Relaxed structures from a DFT study of these cases, among others:
- the reaction Al* + F* + H2(g) → AlH* + HF(g) at the added Al atom (originally bonded to 5 F) on α-AlF3(01-12) with one added AlF3 unit
- the reaction AlH* + 2 F* → AlHF2(g) at the added Al atom (originally bonded to 5 F) on α-AlF3(01-12) with one added AlF3 unit
- the reaction Al* + 3 F* → AlF3(g) at the added Al atom (originally bonded to 5 F) on α-AlF3(01-12) with one added AlF3 unit
- the reaction Al* + 3 F* + H2(g) → AlHF2(g) + HF(g) at the added Al atom (originally bonded to 5 F) on α-AlF3(01-12) with one added AlF3 unit
- the etch reaction AlF3(s) + H2(g) → AlHF2(g) + HF(g) of bulk AlF3 (R-3c)
- gaseous AlHF2
- the reaction Al* + F* + SiH4(g) → AlH* + SiH3F(g) at the added Al atom (originally bonded to 5 F) on α-AlF3(01-12) with one added AlF3 unit
- the reaction Al* + 3 F* + SiH4(g) → AlHF2(g) + SiH3F(g) at the added Al atom (originally bonded to 5 F) on α-AlF3(01-12) with one added AlF3 unit

They can include metastable forms and reference structures, such as a clean host or a free molecule. Learned potentials proposed many of the starting structures, and made any amorphous part.

A slab (Al49F146H), relaxed in r2SCAN+rVV10 with the first 56 atoms held:
196
Lattice="13.872 0 0 0.5614 13.8607 0 0 0 32.5" pbc="T T F"
F 6.68 0.451 6
F 13.616 0.451 6.001
F 3.353 3.916 6
F 10.285 3.914 6.001
F 6.958 7.379 6.001
F 13.898 7.383 6
F 3.633 10.847 6
F 10.57 10.849 6.001
F 1.965 0.369 7.363
F 8.901 0.369 7.363
F 3.991 1.794 7.396
F 10.927 1.794 7.397
F 5.574 3.834 7.363
F 12.509 3.834 7.362
F 0.663 5.26 7.395
F 7.6 5.259 7.396
F 2.246 7.3 7.363
F 9.181 7.299 7.362
F 4.272 8.725 7.396
F 11.207 8.725 7.395
F 5.854 10.765 7.363
F 12.791 10.765 7.363
F 0.944 12.19 7.396
F 7.88 12.19 7.396
Al 0.153 0.141 7.579
Al 7.089 0.141 7.579
Al 3.762 3.606 7.579
Al 10.697 3.606 7.58
Al 0.434 7.072 7.579
Al 7.37 7.071 7.579
Al 4.042 10.536 7.579
Al 10.978 10.537 7.579
Al 3.605 0.18 7.966
Al 10.541 0.18 7.967
Al 0.277 3.646 7.966
Al 7.214 3.645 7.967
Al 3.886 7.111 7.966
Al 10.822 7.111 7.965
Al 0.559 10.576 7.966
Al 7.494 10.576 7.966
F 6.93 1.913 8.076
F 13.866 1.913 8.076
F 2.002 3.298 8.083
F 8.938 3.297 8.086
F 3.603 5.378 8.076
F 10.539 5.378 8.075
F 5.611 6.763 8.085
F 12.546 6.763 8.082
F 7.211 8.843 8.075
F 14.147 8.843 8.077
F 2.283 10.227 8.084
F 9.219 10.228 8.083
F 3.883 12.308 8.076
F 10.819 12.308 8.077
F 5.891 13.693 8.084
F 12.827 13.693 8.084
F 11.035 3.353 9.427
F 0.812 6.846 9.406
F 7.741 6.805 9.428
F 4.417 10.25 9.418
F 11.349 10.276 9.431
F 8.043 13.734 9.424
F 4.089 3.347 9.458
F 1.081 13.784 9.461
F 3.294 0.619 9.604
F 10.252 0.602 9.625
F 13.89 4.013 9.612
F 6.956 4.063 9.626
F 3.563 7.528 9.613
F 10.498 7.538 9.612
F 7.181 10.992 9.619
F 14.118 10.95 9.625
F 5.478 0.588 10.848
F 4.564 12.383 10.831
F 12.409 0.614 10.942
F 7.655 2.008 10.911
F 4.264 5.462 10.88
F 11.199 5.492 10.896
F 5.721 7.515 10.871
F 12.652 7.59 10.887
F 7.867 8.941 10.901
F 2.404 10.966 10.89
F 9.338 10.998 10.893
F 11.503 12.414 10.894
F 9.075 4.091 10.99
F 0.946 8.934 10.967
Al 7.226 0.273 11.144
F 0.688 2.021 11.099
F 2.124 4.052 11.088
Al 0.53 7.212 11.129
Al 7.467 7.197 11.146
Al 4.155 10.653 11.134
Al 0.285 0.252 11.225
Al 3.907 3.72 11.214
Al 10.813 3.742 11.159
Al 11.093 10.68 11.15
Al 3.762 0.253 11.304
Al 4.005 7.186 11.344
Al 10.939 7.227 11.346
Al 10.692 0.285 11.37
Al 7.359 3.734 11.387
Al 0.371 3.775 11.353
F 13.94 5.541 11.431
Al 0.688 10.663 11.38
Al 7.625 10.672 11.359
F 12.508 3.368 11.506
F 3.515 2.001 11.642
F 10.404 2.045 11.634
F 5.638 3.347 11.553
F 7.079 5.498 11.627
F 2.246 6.859 11.594
F 9.186 6.888 11.611
F 3.767 8.955 11.612
F 10.676 8.987 11.617
F 5.87 10.346 11.618
F 12.802 10.336 11.634
F 7.381 12.436 11.621
F 14.304 12.398 11.58
F 2.587 13.763 11.587
F 9.497 13.798 11.62
F 6.898 0.733 12.89
F 3.855 4.183 12.945
F 10.698 4.204 12.943
F 14.092 7.488 12.926
F 7.137 7.648 12.887
F 3.844 11.125 12.876
F 10.79 11.154 12.892
F 13.889 0.484 12.977
F 4.792 13.741 12.99
F 11.072 0.006 13.09
F 7.688 3.486 13.133
F 0.368 3.931 13.113
F 4.394 6.92 13.058
F 11.316 6.964 13.064
F 1.067 10.42 13.117
F 8.003 10.396 13.086
F 2.2 0.628 14.238
F 4.325 2.034 14.3
F 2.333 7.481 14.344
F 9.063 0.622 14.413
F 11.239 2.164 14.394
F 9.273 7.589 14.375
F 4.502 9.035 14.391
F 11.447 9.094 14.405
F 5.981 10.998 14.439
F 8.136 12.528 14.425
Al 7.325 0.404 14.535
F 2.221 3.427 14.472
F 7.838 5.601 14.506
Al 7.533 7.334 14.541
Al 4.241 10.769 14.521
Al 11.187 10.834 14.545
F 12.936 11.029 14.487
Al 10.923 3.88 14.633
Al 0.607 7.313 14.603
F 1.277 12.501 14.595
Al 3.916 0.334 14.725
Al 0.446 0.391 14.735
F 13.927 2.126 14.672
Al 3.974 3.775 14.705
F 5.726 4.046 14.667
Al 10.849 0.411 14.918
Al 0.535 3.797 14.904
Al 4.096 7.27 14.882
Al 11.019 7.362 14.888
Al 7.754 10.777 14.926
Al 7.486 3.841 15.014
F 0.867 5.586 15.024
Al 0.829 10.779 14.984
F 5.672 0.067 15.119
F 9.295 3.519 15.115
F 12.623 4.123 15.144
F 3.746 5.498 15.098
F 10.693 5.568 15.094
F 5.901 7.007 15.11
F 12.813 7.044 15.099
F 2.64 10.452 15.148
F 9.555 10.494 15.114
F 4.131 12.45 15.113
F 12.612 0.075 15.16
F 7.198 2.02 15.195
F 0.522 8.96 15.153
F 7.425 8.979 15.156
F 11.058 12.472 15.161
F 1.069 0.808 16.404
F 3.507 0.824 16.384
F 3.592 3.251 16.408
F 3.749 7.721 16.448
F 10.514 0.887 16.48
F 10.724 7.772 16.474
F 7.457 11.211 16.504
F 1.038 3.371 16.575
F 7.351 4.225 16.625
F 0.525 11.079 16.59
Al 2.303 2.059 17.043
H 2.336 2.02 18.588
